Relaxed structures from a DFT study of the gas-phase abstraction SiH2I2 + CH3 → SiH2I + CH3I

They can include metastable forms and fragments. Learned potentials proposed many of the starting structures.

A free molecule (2 H, 1 I and 1 Si atoms, doublet), relaxed in ωB97X-D3(BJ):
4
pbc="F F F"
Si -0.244 0.161 -0.406
H 0.743 -0.656 -1.161
H -1.358 -0.69 0.09
I 0.86 1.185 1.477
